Relaxed point defects in Sr5Ga6O14 (P21/c)

Each is one defect in a periodic cell, named by the atoms that it adds and removes. Nearby atoms may have rearranged, and its site needn't be the most stable one. Unless it was free, the lattice is the bulk crystal's, which may come from another functional.

Sn in place of one Ga atom (Ga23O56SnSr20, atomic moments summing to 0.8 μB), relaxed in HSE06:
100
Lattice="8.1558 -8.1909 -0.0025 -8.1558 -8.1909 0.0025 -7.7157 0 -10.8826" pbc="T T T"
Sr -7.676 -16.341 -10.857
Sr -7.71 -8.22 -10.872
Sr -12.57 -10.258 -10.841
Sr -4.395 -10.326 -10.795
Sr -9.075 -11.537 -10.575
Sr -8.996 -3.34 -10.582
O -8.642 -14.052 -9.855
O -8.584 -5.911 -9.857
O -2.925 -11.838 -9.557
O -11.15 -11.803 -9.53
O -5.007 -14.24 -9.381
O -11.205 -8.264 -9.42
O -3.054 -8.265 -9.38
O -5.008 -6.052 -9.368
O -5.924 -8.85 -9.223
O -5.899 -0.666 -9.224
O -6.379 -11.625 -9.139
O -8.607 -9.711 -9.113
O -0.425 -9.677 -9.138
O -6.4 -3.469 -9.148
Ga -12.776 -7.7 -8.58
Ga -4.643 -7.708 -8.568
Ga -6.959 -10.07 -8.272
Ga -6.944 -1.9 -8.304
Ga -9.993 -8.897 -8.196
Ga -1.809 -8.885 -8.202
Ga -5.596 -12.981 -8.147
Ga -8.648 -5.973 -8.051
Ga -5.602 -4.803 -8.128
Ga -0.523 -5.918 -8.05
Ga -2.787 -11.794 -7.768
Ga -2.811 -3.596 -7.736
O -7.015 -13.754 -7.259
O -9.145 -7.572 -7.212
O -0.973 -7.547 -7.225
O -7.014 -5.565 -7.205
O -9.707 -4.783 -7.094
O -1.533 -4.731 -7.054
O -10.644 -10.115 -6.956
O -2.412 -10.14 -6.97
O -4.374 -12.344 -6.943
O -4.387 -4.186 -6.906
O -4.497 -15.899 -6.786
O -4.512 -7.712 -6.77
O -6.997 -10.002 -6.47
O 1.146 -10.043 -6.503
Sr 1.479 -7.511 -5.94
Sr -6.643 -7.457 -5.787
Sr -3.138 -14.29 -5.514
Sr -4.569 -10.17 -5.498
Sr -3.12 -6.134 -5.463
Sr 0.214 -12.291 -5.438
Sr -4.613 -2.044 -5.412
Sr -7.753 -12.38 -5.347
Sr -9.292 -8.941 -5.085
Sr -1.123 -8.918 -5.094
O -8.904 -6.358 -4.406
O -0.747 -6.43 -4.401
O 2.577 -5.878 -4.311
O -3.225 -8.67 -4.103
O -3.281 -12.191 -4.018
O -3.32 -4.022 -3.968
O -3.262 -0.481 -4.018
O -5.271 -6.23 -3.928
O 2.006 -11.611 -3.793
O -6.046 -11.35 -3.774
O -0.687 -10.789 -3.676
O 1.471 -8.828 -3.747
O -0.668 -2.66 -3.7
O -6.882 -8.696 -3.639
Ga -4.901 -12.656 -3.223
Ga -4.892 -4.582 -3.122
Ga 0.961 -10.403 -2.85
Ga -2.088 -11.586 -2.772
Ga -7.234 -10.325 -2.818
Sn 2.511 -7.37 -2.785
Ga -2.061 -3.446 -2.775
Ga -5.907 -7.445 -2.68
Ga -0.771 -14.515 -2.602
Ga -0.781 -6.378 -2.599
Ga -3.109 -8.697 -2.309
Ga 5.143 -8.752 -2.224
O -1.313 -12.93 -1.764
O 0.872 -6.753 -1.766
O -1.258 -4.777 -1.769
O -7.279 -6.639 -1.743
O -1.758 -15.748 -1.618
O -1.822 -7.567 -1.628
O -2.746 -10.365 -1.531
O -4.695 -8.133 -1.488
O -2.631 -2.224 -1.503
O 3.371 -4.693 -1.437
O 3.585 -8.275 -1.274
O -4.749 -4.588 -1.33
O 0.885 -10.477 -1.047
O 0.882 -2.277 -1.016
Sr 1.296 -12.994 -0.33
Sr 1.309 -4.874 -0.332
Sr -3.313 -6.106 -0.022
Sr 4.835 -6.146 -0.028

Ru in place of one Sr atom (Ga24O56RuSr19, atomic moments summing to 1.9 μB), relaxed in r2SCAN:
100
Lattice="8.1558 -8.1909 -0.0025 -8.1558 -8.1909 0.0025 -7.7157 0 -10.8826" pbc="T T T"
Sr -12.522 -10.194 -10.855
Sr -11.119 -6.168 -10.876
Sr -2.934 -6.228 -10.878
Sr -7.699 -16.357 -10.834
Sr -9.117 -11.64 -10.453
Sr -9.028 -3.41 -10.545
O -8.715 -5.953 -9.867
O -8.723 -14.144 -9.806
O -3.025 -11.884 -9.569
O -11.225 -11.766 -9.479
O -3.205 -8.371 -9.476
O -5.18 -14.255 -9.397
O -5.082 -6.097 -9.383
O -5.989 -8.961 -9.271
O -11.409 -8.174 -9.269
O -6.554 -3.532 -9.175
O -5.973 -0.757 -9.175
O -8.729 -9.663 -9.131
O -0.539 -9.663 -9.135
O -6.735 -11.757 -9.044
Ga -4.756 -7.767 -8.589
Ga -13.036 -7.667 -8.46
Ga -7.081 -10.077 -8.274
Ga -7.074 -1.965 -8.287
Ga -10.113 -8.884 -8.189
Ga -1.989 -8.933 -8.225
Ga -5.749 -13.035 -8.12
Ga -8.754 -5.99 -8.051
Ga -5.692 -4.829 -8.142
Ga -0.628 -5.998 -7.989
Ga -2.912 -11.844 -7.761
Ga -2.914 -3.587 -7.674
O -7.067 -13.992 -7.16
O -9.289 -7.563 -7.171
O -1.422 -7.485 -7.215
O -7.099 -5.626 -7.231
O -1.657 -13.004 -7.065
O -1.513 -4.64 -7.059
O -2.515 -10.194 -6.979
O -4.532 -12.354 -6.925
O -10.802 -10.069 -6.928
O -4.473 -4.254 -6.885
O -4.613 -7.804 -6.788
O -4.944 -15.775 -6.605
O 0.991 -10.294 -6.505
O -7.105 -9.965 -6.465
Sr -6.701 -7.46 -5.758
Sr -7.777 -12.236 -5.478
Ru 1.598 -6.942 -5.5
Sr -3.14 -6.259 -5.544
Sr -4.835 -1.8 -5.478
Sr -3.117 -14.371 -5.418
Sr -4.516 -10.12 -5.423
Sr -7.95 -4.175 -5.401
Sr -0.764 -8.902 -5.278
Sr -9.299 -8.998 -5.148
O -0.195 -6.377 -4.473
O -8.847 -6.443 -4.394
O -2.996 -8.568 -4.214
O -3.216 -0.452 -4.112
O -3.169 -12.193 -3.957
O -5.27 -6.218 -3.973
O -3.137 -4.195 -3.955
O -6.019 -11.568 -3.775
O 1.621 -8.743 -3.823
O 3.049 -6.209 -3.835
O -6.035 -3.373 -3.826
O -0.583 -10.727 -3.697
O -6.587 -8.811 -3.686
O -0.584 -2.6 -3.714
Ga -4.789 -4.576 -3.174
Ga -4.749 -12.704 -3.083
Ga 1.069 -10.348 -2.899
Ga -7.118 -10.385 -2.834
Ga -1.947 -3.444 -2.79
Ga -1.953 -11.52 -2.741
Ga -5.808 -7.452 -2.688
Ga 2.428 -7.516 -2.678
Ga -0.706 -14.523 -2.585
Ga -0.535 -6.331 -2.644
Ga -2.95 -8.628 -2.41
Ga 5.179 -8.723 -2.325
O -1.111 -12.876 -1.764
O -0.964 -4.703 -1.827
O -1.721 -7.427 -1.736
O 1.031 -6.791 -1.713
O -7.215 -6.715 -1.732
O -1.764 -15.71 -1.619
O -2.602 -2.204 -1.55
O -2.591 -10.263 -1.52
O -4.53 -8.084 -1.52
O 3.613 -8.167 -1.447
O -4.717 -4.584 -1.359
O 3.527 -4.523 -1.284
O 1.018 -10.396 -1.085
O 0.97 -2.237 -1.021
Sr 1.291 -12.939 -0.412
Sr 1.359 -4.815 -0.384
Sr 3.381 -10.26 -0.027
Sr -0.035 -8.233 -0.032

Ru in place of one Sr atom (Ga24O56RuSr19, charge +2, atomic moments summing to 1.9 μB), relaxed in r2SCAN:
100
Lattice="8.1558 -8.1909 -0.0025 -8.1558 -8.1909 0.0025 -7.7157 0 -10.8826" pbc="T T T"
Sr -12.475 -10.297 -10.865
Sr -4.43 -10.218 -10.842
Sr -8.936 -11.44 -10.607
Sr -9.102 -3.241 -10.628
O -8.288 -14.714 -9.923
O -8.636 -5.86 -9.869
O -11.038 -11.9 -9.624
O -2.98 -11.691 -9.54
O -14.311 -8.588 -9.495
O -0.417 -9.402 -9.407
O -11.341 -8.371 -9.446
O -3.134 -8.2 -9.43
O -5.094 -6.028 -9.379
O -4.893 -14.116 -9.34
O -5.948 -8.877 -9.224
O -6.356 -3.319 -9.214
O -6.593 -11.685 -9.106
O -8.654 -9.622 -9.12
Ga -4.71 -7.68 -8.551
Ga -12.876 -7.639 -8.648
Ga -6.98 -1.739 -8.41
Ga -7.028 -10.048 -8.253
Ga -1.873 -8.844 -8.284
Ga -10.088 -8.89 -8.194
Ga -5.641 -4.724 -8.151
Ga -5.615 -12.923 -8.103
Ga -0.38 -6.13 -8.081
Ga -8.719 -5.939 -8.055
Ga -2.774 -3.659 -7.818
Ga -2.84 -11.767 -7.743
O -1.468 -4.855 -7.281
O -6.963 -13.822 -7.212
O -0.989 -7.627 -7.199
O -9.278 -7.521 -7.213
O -7.056 -5.515 -7.246
O -1.611 -12.957 -7.057
O -10.593 -10.202 -6.962
O -2.356 -10.113 -7.019
O -4.36 -4.192 -6.95
O -4.552 -15.998 -6.854
O -4.432 -12.267 -6.873
O -4.541 -7.737 -6.754
O 1.128 -9.973 -6.605
O -7.069 -9.988 -6.438
Sr -6.642 -7.386 -5.762
Sr 1.544 -7.461 -5.734
Sr -3.082 -6.214 -5.496
Sr -3.148 -14.348 -5.45
Sr -7.936 -12.285 -5.443
Sr -4.637 -10.167 -5.396
Sr -7.937 -4.094 -5.445
Sr -4.568 -2.032 -5.437
Sr -9.261 -8.92 -5.155
Sr -1.075 -8.994 -5.129
O -0.648 -6.393 -4.45
O -8.844 -6.407 -4.282
O -3.176 -8.647 -4.134
O -3.285 -4.115 -4.016
O -3.164 -0.38 -4.032
O -3.357 -12.188 -3.935
O -5.358 -6.27 -3.868
O 2.874 -6.177 -3.925
O -6.107 -3.428 -3.833
O 1.567 -8.861 -3.676
O -6.732 -8.752 -3.69
O -0.754 -2.559 -3.677
O -6.248 -11.523 -3.605
O -0.66 -10.864 -3.643
Ga -4.943 -12.72 -3.067
Ga -4.876 -4.615 -3.145
Ga 1.004 -10.443 -2.835
Ga -7.339 -10.25 -2.807
Ga -2.103 -3.458 -2.786
Ga -2.074 -11.655 -2.735
Ga 2.372 -7.491 -2.693
Ga -5.845 -7.538 -2.603
Ga -0.689 -6.332 -2.636
Ga -0.736 -14.641 -2.478
Ga -3.008 -8.701 -2.336
Ga 5.16 -8.742 -2.239
O 0.936 -6.764 -1.768
O -1.121 -4.693 -1.784
O -1.359 -13.062 -1.674
O -1.773 -7.5 -1.666
O -2.618 -10.351 -1.506
O -4.585 -8.185 -1.458
O -7.3 -6.979 -1.479
O -2.824 -2.264 -1.548
O 3.626 -8.009 -1.44
O 6.594 -7.791 -1.392
O -4.735 -4.69 -1.348
O 3.32 -4.481 -1.261
O 0.919 -10.522 -1.021
O 0.57 -1.665 -0.965
Sr 1.387 -13.139 -0.26
Sr 1.219 -4.951 -0.275
Sr -0.003 -8.195 -0.006
Sr -3.286 -6.161 -0.044
Sr 4.759 -6.086 -0.018
Ru -0.001 0 -0.002

Ru in place of one Sr atom (Ga24O56RuSr19, charge +4, atomic moments summing to 1.8 μB), loosely relaxed in r2SCAN:
100
Lattice="8.1558 -8.1909 -0.0025 -8.1558 -8.1909 0.0025 -7.7157 0 -10.8826" pbc="T T T"
Sr -12.58 -10.11 -10.766
Sr -7.668 -8.089 -10.828
Sr -9.02 -11.45 -10.695
Sr -9.363 -3.422 -10.368
O -8.642 -14.251 -9.975
O -8.663 -5.772 -9.791
O -11.139 -11.911 -9.69
O -3.177 -8.351 -9.506
O -5.131 -6.072 -9.428
O -4.96 -14.149 -9.318
O -14.23 -8.663 -9.319
O -11.333 -8.254 -9.34
O -3.325 -11.735 -9.16
O -8.661 -9.659 -9.159
O -5.967 -8.928 -9.231
O -6.492 -11.714 -9.088
O -6.266 -3.302 -8.98
O -0.519 -9.736 -8.934
Ga -4.735 -7.729 -8.589
Ga -12.918 -7.624 -8.634
Ga -4.96 -12.521 -8.475
Ga -7.046 -10.107 -8.265
Ga -6.936 -1.724 -8.272
Ga -2.022 -8.884 -8.185
Ga -10.003 -8.843 -8.205
Ga -0.814 -6.025 -8.237
Ga -5.544 -4.799 -8.118
Ga -8.614 -5.89 -7.986
Ga -2.689 -3.603 -7.896
Ga -2.733 -11.7 -7.358
O -1.531 -7.358 -7.266
O -1.128 -4.49 -7.342
O -9.234 -7.491 -7.182
O -6.973 -5.486 -7.147
O -10.667 -10.127 -7.037
O -4.165 -4.339 -6.973
O -1.434 -12.876 -6.94
O -2.442 -10.005 -6.773
O -4.597 -7.743 -6.792
O -4.606 -15.88 -6.717
O -4.393 -12.371 -6.725
O -7.101 -10.003 -6.461
O 1.509 -9.457 -6.438
O 0.945 -6.769 -6.291
Sr -6.717 -7.467 -5.802
Ru 2.129 -7.783 -5.563
Sr -2.864 -14.457 -5.492
Sr -4.653 -10.023 -5.428
Sr -3.256 -6.181 -5.375
Sr 0.448 -4.346 -5.415
Sr -4.368 -2.367 -5.395
Sr -1.004 -8.607 -5.152
Sr -9.165 -9.149 -5.15
Sr -7.865 -4.304 -5.136
O -8.772 -6.509 -4.416
O 2.853 -6.345 -4.324
O -0.953 -6.187 -4.33
O -3.224 -0.522 -4.247
O -3.074 -12.374 -4.058
O -3.206 -8.524 -4.136
O 1.549 -8.524 -3.953
O -5.971 -11.592 -3.857
O -5.444 -6.102 -3.85
O -0.629 -10.589 -3.787
O -3.324 -4.018 -3.833
O 2.093 -11.423 -3.74
O -6.608 -8.874 -3.725
O -0.561 -2.801 -3.681
Ga -4.729 -12.807 -3.416
Ga -4.918 -4.512 -2.97
Ga -1.956 -11.518 -2.862
Ga -7.089 -10.466 -2.868
Ga 0.969 -10.262 -2.868
Ga -5.905 -7.501 -2.682
Ga -2.003 -3.418 -2.69
Ga -0.759 -14.544 -2.611
Ga 2.408 -7.063 -2.553
Ga -0.9 -6.3 -2.538
Ga 5.03 -8.706 -2.426
Ga -3.094 -8.704 -2.35
O -0.979 -12.811 -1.924
O 0.784 -6.681 -1.819
O 3.216 -5.405 -1.798
O -2 -15.595 -1.736
O -7.357 -6.906 -1.701
O -2.845 -10.443 -1.638
O 3.383 -8.308 -1.647
O -1.818 -7.61 -1.576
O -1.383 -4.757 -1.563
O -4.639 -8.07 -1.463
O -2.542 -2.062 -1.494
O -4.813 -4.493 -1.166
O 0.818 -10.234 -1.086
O 1.034 -2.366 -1.053
Sr 1.213 -4.766 -0.341
Sr 1.193 -13.255 -0.239
Sr -0.294 -0.265 -0.178
Sr 3.171 -10.217 -0.068
Sr -3.346 -6.245 -0.124
Sr 4.746 -6.183 -0.026

Ru in place of one Sr atom (Ga24O56RuSr19, charge -2), loosely relaxed in r2SCAN:
100
Lattice="8.1558 -8.1909 -0.0025 -8.1558 -8.1909 0.0025 -7.7157 0 -10.8826" pbc="T T T"
Sr -7.642 -8.201 -10.869
Sr -11.073 -6.142 -10.877
Sr -2.903 -6.128 -10.852
Sr -9.001 -11.579 -10.481
Sr -9.01 -3.406 -10.483
O -8.654 -14.109 -9.876
O -8.597 -5.941 -9.838
O -13.987 -8.975 -9.731
O -3.03 -11.827 -9.574
O -11.121 -11.85 -9.506
O -5.033 -14.2 -9.429
O -11.312 -8.214 -9.373
O -3.096 -8.237 -9.362
O -5.093 -6.05 -9.326
O -0.535 -9.663 -9.216
O -5.894 -8.936 -9.212
O -8.635 -9.641 -9.12
O -6.512 -3.414 -9.074
O -6.624 -11.725 -9.039
Ga -13.062 -7.756 -8.664
Ga -4.689 -7.707 -8.52
Ga -6.951 -1.651 -8.396
Ga -7.012 -10.076 -8.227
Ga -10.085 -8.889 -8.215
Ga -1.857 -8.93 -8.164
Ga -5.635 -13.026 -8.127
Ga -0.45 -6.032 -8.063
Ga -5.676 -4.746 -8.083
Ga -8.701 -6.013 -8.024
Ga -2.887 -11.816 -7.768
Ga -2.811 -3.645 -7.693
O -6.935 -13.951 -7.185
O -9.205 -7.602 -7.178
O -1.031 -7.594 -7.163
O -7.082 -5.551 -7.168
O -9.832 -4.851 -7.122
O -1.457 -4.766 -7.08
O -2.46 -10.192 -6.96
O -10.685 -10.131 -6.961
Ru 1.301 -7.862 -6.967
O -4.468 -12.321 -6.899
O -4.399 -4.218 -6.875
O -4.713 -15.946 -6.802
O -4.563 -7.744 -6.721
O 1.008 -10.072 -6.485
O -7.027 -9.959 -6.424
Sr -6.692 -7.391 -5.708
Sr -3.257 -14.449 -5.482
Sr 0.051 -12.159 -5.526
Sr -4.833 -1.76 -5.469
Sr -4.5 -10.128 -5.424
Sr -3.094 -6.195 -5.434
Sr 0.467 -4.428 -5.309
Sr -9.24 -9.104 -5.172
Sr -0.64 -8.665 -4.97
O -8.841 -6.368 -4.448
O -0.826 -6.243 -4.272
O -3.181 -0.432 -4.156
O -3.029 -8.604 -4.144
O -3.203 -12.182 -3.964
O -3.303 -4.021 -3.972
O -5.222 -6.278 -3.925
O 1.955 -11.681 -3.832
O -6.001 -11.54 -3.778
O 3.005 -6.15 -3.842
O -0.631 -2.766 -3.724
O -0.636 -10.705 -3.65
O 1.562 -8.878 -3.614
O -6.741 -8.811 -3.642
Ga -4.884 -4.586 -3.166
Ga -4.764 -12.711 -3.068
Ga -7.186 -10.452 -2.859
Ga 1.017 -10.456 -2.795
Ga 2.291 -7.435 -2.755
Ga -2.09 -3.391 -2.756
Ga -1.995 -11.534 -2.746
Ga -5.852 -7.493 -2.666
Ga -0.734 -14.464 -2.647
Ga -0.795 -6.264 -2.481
Ga 5.071 -8.616 -2.356
Ga -2.981 -8.663 -2.346
O -1.152 -12.865 -1.755
O -7.259 -6.697 -1.768
O 0.907 -6.652 -1.76
O -1.849 -15.611 -1.685
O -1.374 -4.712 -1.647
O -2.617 -10.309 -1.495
O -4.581 -8.13 -1.516
O 3.502 -8.071 -1.47
O -1.762 -7.536 -1.541
O -2.647 -2.075 -1.544
O -4.742 -4.561 -1.356
O 3.479 -4.493 -1.261
O 0.848 -2.401 -1.063
O 0.964 -10.506 -0.974
Sr 1.314 -13.033 -0.332
Sr 1.344 -4.816 -0.286
Sr -4.733 -10.311 -0.067
Sr -0.081 -0.047 -0.1
Sr 3.379 -10.224 -0.012

Ru in place of one Sr atom (Ga24O56RuSr19, charge -4), loosely relaxed in r2SCAN:
100
Lattice="8.1558 -8.1909 -0.0025 -8.1558 -8.1909 0.0025 -7.7157 0 -10.8826" pbc="T T T"
Sr -7.856 -8.186 -10.881
Sr -8.351 -11.838 -10.741
Sr -8.931 -2.874 -10.712
Sr -6.721 -15.272 -10.544
O -8.52 -5.911 -9.833
O -8.665 -14.096 -9.75
O -10.9 -11.815 -9.656
O -2.809 -11.73 -9.582
O -10.918 -8.222 -9.381
O -2.994 -8.208 -9.361
O -5.021 -6.026 -9.419
O -4.762 -14.27 -9.273
O -5.884 -8.837 -9.302
O -6.232 -11.652 -9.229
O -8.491 -9.869 -9.175
O -6.403 -3.411 -9.172
O -0.246 -9.457 -9.088
O -13.747 -8.859 -9.118
Ga -4.621 -7.685 -8.61
Ga -12.446 -7.712 -8.461
Ga -6.834 -10.11 -8.333
Ga -6.813 -1.799 -8.293
Ga -5.527 -12.981 -8.174
Ga -9.769 -9.008 -8.169
Ga -1.728 -8.839 -8.192
Ga -5.621 -4.786 -8.18
Ga -8.608 -5.997 -8.03
Ga -0.53 -5.981 -7.962
Ga -2.758 -3.621 -7.859
Ga -2.736 -11.777 -7.78
O -6.964 -13.758 -7.25
O -8.934 -7.651 -7.18
O -6.986 -5.53 -7.175
O -0.92 -7.571 -7.098
O -1.654 -4.857 -7.052
O -9.723 -4.844 -7.077
O -10.503 -10.195 -6.953
O -2.311 -10.139 -6.954
O -4.375 -4.125 -7.029
O -4.331 -12.314 -6.938
O -4.564 -7.686 -6.795
O -4.279 -15.798 -6.677
O -6.944 -10.098 -6.533
O 1.277 -9.994 -6.47
Sr 1.697 -7.475 -5.819
Sr -6.67 -7.494 -5.743
Sr 0.04 -4.071 -5.472
Sr 0.215 -12.24 -5.447
Sr -4.575 -10.172 -5.448
Sr -3.068 -14.214 -5.287
Sr -3.271 -6.105 -5.316
Sr -4.545 -2.258 -5.316
Sr -1.053 -8.807 -5.015
Sr -9.363 -8.859 -4.914
O -0.74 -6.332 -4.398
O -8.825 -6.162 -4.341
O -3.197 -8.498 -4.153
O -3.308 -4.012 -4.214
O -3.373 -0.452 -4.129
O -3.525 -12.049 -3.994
O -6.242 -9.158 -3.952
O 2.926 -6.287 -3.875
O -6.49 -11.905 -3.717
O 1.941 -11.618 -3.728
O -0.799 -10.82 -3.688
O 1.327 -8.781 -3.734
O -5.6 -6.372 -3.717
O -0.904 -2.709 -3.746
Ga -5.023 -12.769 -3.095
Ga -7.378 -10.404 -2.984
Ga 0.856 -10.394 -2.864
Ga -2.262 -11.518 -2.74
Ga 2.185 -7.509 -2.67
Ga -2.445 -3.507 -2.728
Ga -6.274 -7.826 -2.591
Ga -0.812 -6.204 -2.594
Ga -5.649 -4.853 -2.621
Ga -0.494 -14.334 -2.461
Ga 4.964 -8.612 -2.333
Ga -3.232 -8.504 -2.339
O -1.695 -12.958 -1.779
O 0.814 -6.68 -1.753
O -1.965 -15.57 -1.734
Ru -8.437 -8.563 -1.667
O -1.897 -7.404 -1.658
O -1.314 -4.645 -1.689
O 0.995 -13.431 -1.551
O -2.809 -10.176 -1.602
O -4.281 -4.318 -1.541
O -2.686 -2.032 -1.543
O 3.387 -8.152 -1.445
O -4.774 -8.018 -1.392
O 3.335 -4.504 -1.301
O 0.83 -10.181 -1.084
O 0.923 -2.265 -1.107
Sr 1.181 -4.779 -0.366
Sr 3.199 -10.461 -0.079
Sr -4.732 -10.312 -0.021
Sr 4.901 -5.986 -0.037
Sr -3.212 -5.893 -0.02

Ru in place of one Sr atom (Ga24O56RuSr19, charge -3, atomic moments summing to 1 μB), relaxed in r2SCAN:
100
Lattice="8.1558 -8.1909 -0.0025 -8.1558 -8.1909 0.0025 -7.7157 0 -10.8826" pbc="T T T"
Sr -12.432 -10.288 -10.871
Sr -8.399 -11.796 -10.738
Sr -8.955 -3.034 -10.638
Sr -6.681 -15.135 -10.509
O -8.684 -14.067 -9.771
O -8.551 -5.858 -9.843
O -10.906 -11.813 -9.651
O -2.853 -11.74 -9.557
O -10.968 -8.249 -9.395
O -3.004 -8.185 -9.352
O -5.036 -6.013 -9.416
O -5.892 -8.827 -9.284
O -4.74 -14.25 -9.23
O -6.255 -11.644 -9.219
O -8.501 -9.845 -9.193
O -6.38 -3.383 -9.211
O -0.295 -9.539 -9.105
O -13.807 -8.805 -9.126
Ga -4.628 -7.669 -8.595
Ga -12.47 -7.715 -8.443
Ga -6.855 -10.1 -8.326
Ga -6.838 -1.786 -8.307
Ga -5.544 -12.96 -8.153
Ga -9.792 -9.009 -8.196
Ga -1.742 -8.86 -8.203
Ga -5.638 -4.759 -8.187
Ga -8.636 -5.975 -8.037
Ga -0.552 -5.997 -7.986
Ga -2.777 -3.631 -7.853
Ga -2.769 -11.77 -7.752
O -6.992 -13.755 -7.266
O -8.973 -7.634 -7.212
O -7.01 -5.503 -7.194
O -0.885 -7.602 -7.131
O -1.7 -4.903 -7.066
O -9.74 -4.832 -7.063
O -10.487 -10.205 -6.961
O -4.4 -4.105 -7.022
O -4.357 -12.311 -6.909
O -2.351 -10.127 -6.943
O -4.58 -7.658 -6.783
O -4.296 -15.858 -6.658
O -7.001 -10.081 -6.526
O 1.258 -10.006 -6.484
Sr 1.663 -7.476 -5.827
Sr -6.682 -7.453 -5.743
Sr 0.209 -12.209 -5.461
Sr -0.016 -4.107 -5.486
Sr -4.626 -10.186 -5.429
Sr -3.06 -14.255 -5.311
Sr -3.287 -6.095 -5.302
Sr -4.545 -2.216 -5.315
Sr -9.325 -8.922 -5.01
Sr -1.094 -8.817 -5.028
O -0.739 -6.356 -4.404
O -8.798 -6.232 -4.342
O -3.251 -3.967 -4.233
O -3.234 -8.516 -4.135
O -3.283 -0.44 -4.093
O -3.486 -12.057 -4.015
O -6.349 -9.127 -3.929
O 2.963 -6.303 -3.883
O -6.401 -11.908 -3.828
O 1.941 -11.624 -3.735
O -0.781 -10.806 -3.679
O 1.392 -8.795 -3.736
O -5.595 -6.387 -3.704
O -0.852 -2.693 -3.725
Ga -4.976 -12.792 -3.12
Ga -7.308 -10.501 -3.038
Ga 0.875 -10.384 -2.861
Ga -2.259 -11.486 -2.751
Ga 2.236 -7.52 -2.669
Ga -2.426 -3.5 -2.708
Ga -6.28 -7.802 -2.551
Ga -0.794 -6.228 -2.597
Ga -5.633 -4.846 -2.64
Ga -0.532 -14.288 -2.483
Ga 5.039 -8.612 -2.302
Ga -3.228 -8.506 -2.323
O -1.722 -12.947 -1.791
O 0.843 -6.698 -1.768
O -1.812 -15.587 -1.707
O -1.889 -7.407 -1.651
O -1.28 -4.655 -1.709
O 0.986 -13.488 -1.577
O -2.802 -10.176 -1.582
Ru -8.389 -8.67 -1.546
O -4.269 -4.312 -1.55
O -2.636 -2.031 -1.501
O 3.466 -8.108 -1.438
O -4.772 -8.01 -1.379
O 3.328 -4.482 -1.326
O 0.915 -2.224 -1.164
O 0.853 -10.177 -1.08
Sr 1.22 -4.817 -0.362
Sr 3.204 -10.443 -0.048
Sr -0.122 -8.178 0
Sr 4.883 -5.975 -0.031
Sr -3.241 -5.923 -0.024

Ru in place of one Sr atom (Ga24O56RuSr19, charge -1, atomic moments summing to 1 μB), loosely relaxed in r2SCAN:
100
Lattice="8.1558 -8.1909 -0.0025 -8.1558 -8.1909 0.0025 -7.7157 0 -10.8826" pbc="T T T"
Sr -7.599 -8.183 -10.853
Sr -2.898 -6.12 -10.859
Sr -9.003 -11.53 -10.505
Sr -9.023 -3.422 -10.499
O -8.653 -14.109 -9.886
O -8.6 -5.931 -9.834
O -13.996 -8.958 -9.721
O -3.034 -11.793 -9.564
O -11.11 -11.863 -9.506
O -5.022 -14.2 -9.412
O -11.295 -8.214 -9.371
O -3.037 -8.206 -9.339
O -5.103 -6.081 -9.332
O -0.486 -9.684 -9.208
O -5.836 -8.98 -9.211
O -8.611 -9.611 -9.112
O -6.453 -3.44 -9.102
O -6.69 -11.752 -9.009
Ga -13.02 -7.755 -8.698
Ga -4.657 -7.725 -8.517
Ga -6.907 -1.713 -8.456
Ga -6.994 -10.074 -8.22
Ga -10.067 -8.886 -8.208
Ga -1.81 -8.937 -8.165
Ga -5.657 -13.026 -8.13
Ga -0.505 -5.973 -8.081
Ga -5.666 -4.781 -8.083
Ga -8.718 -6.007 -8.02
Ga -2.904 -11.808 -7.76
Ga -2.822 -3.644 -7.697
O -6.958 -14.014 -7.22
O -9.23 -7.587 -7.156
O -0.869 -7.624 -7.204
O -7.1 -5.525 -7.164
O -9.858 -4.851 -7.117
O -10.678 -10.136 -6.963
O -1.49 -4.784 -7.045
O -4.497 -12.318 -6.901
O -2.424 -10.185 -6.948
Ru 1.345 -7.884 -6.933
O -4.405 -4.221 -6.869
O -4.785 -16.027 -6.806
O -4.549 -7.714 -6.716
O 1.097 -9.958 -6.551
O -7.005 -9.927 -6.42
Sr -6.689 -7.366 -5.696
Sr -3.23 -14.475 -5.472
Sr 0.006 -12.161 -5.513
Sr -4.508 -10.112 -5.422
Sr -3.14 -6.15 -5.388
Sr -4.752 -1.892 -5.376
Sr 0.524 -4.498 -5.264
Sr -9.2 -9.138 -5.176
Sr -0.694 -8.631 -4.932
O -8.827 -6.313 -4.453
O -0.867 -6.238 -4.264
O -3.154 -0.423 -4.172
O -3.057 -8.588 -4.126
O -3.186 -12.231 -3.975
O -3.374 -3.921 -3.971
O -5.22 -6.266 -3.893
O 2.946 -6.138 -3.894
O 1.903 -11.696 -3.828
O -5.975 -11.518 -3.777
O -0.668 -10.677 -3.657
O -0.618 -2.816 -3.728
O 1.549 -8.887 -3.629
O -6.771 -8.803 -3.628
Ga -4.761 -12.725 -3.084
Ga -4.92 -4.57 -3.135
Ga -7.184 -10.462 -2.859
Ga -2.008 -11.542 -2.75
Ga 0.983 -10.451 -2.791
Ga 2.275 -7.434 -2.783
Ga -2.102 -3.383 -2.761
Ga -0.72 -14.439 -2.65
Ga -5.857 -7.498 -2.653
Ga -0.821 -6.274 -2.469
Ga 5.08 -8.593 -2.369
Ga -2.996 -8.671 -2.328
O -1.118 -12.839 -1.757
O -7.261 -6.696 -1.756
O 0.896 -6.639 -1.783
O -1.856 -15.574 -1.702
O -1.463 -4.738 -1.652
O -2.658 -10.331 -1.504
O -4.591 -8.127 -1.493
O 3.498 -8.059 -1.502
O -1.748 -7.571 -1.525
O -2.611 -2.043 -1.547
O -4.757 -4.512 -1.33
O 3.482 -4.51 -1.277
O 0.842 -2.416 -1.061
O 0.947 -10.492 -0.97
Sr 1.29 -13.034 -0.323
Sr 1.355 -4.828 -0.294
Sr -0.112 -0.077 -0.152
Sr -4.749 -10.338 -0.075
Sr 3.387 -10.237 -0.055
Sr -3.353 -6.138 -0.018
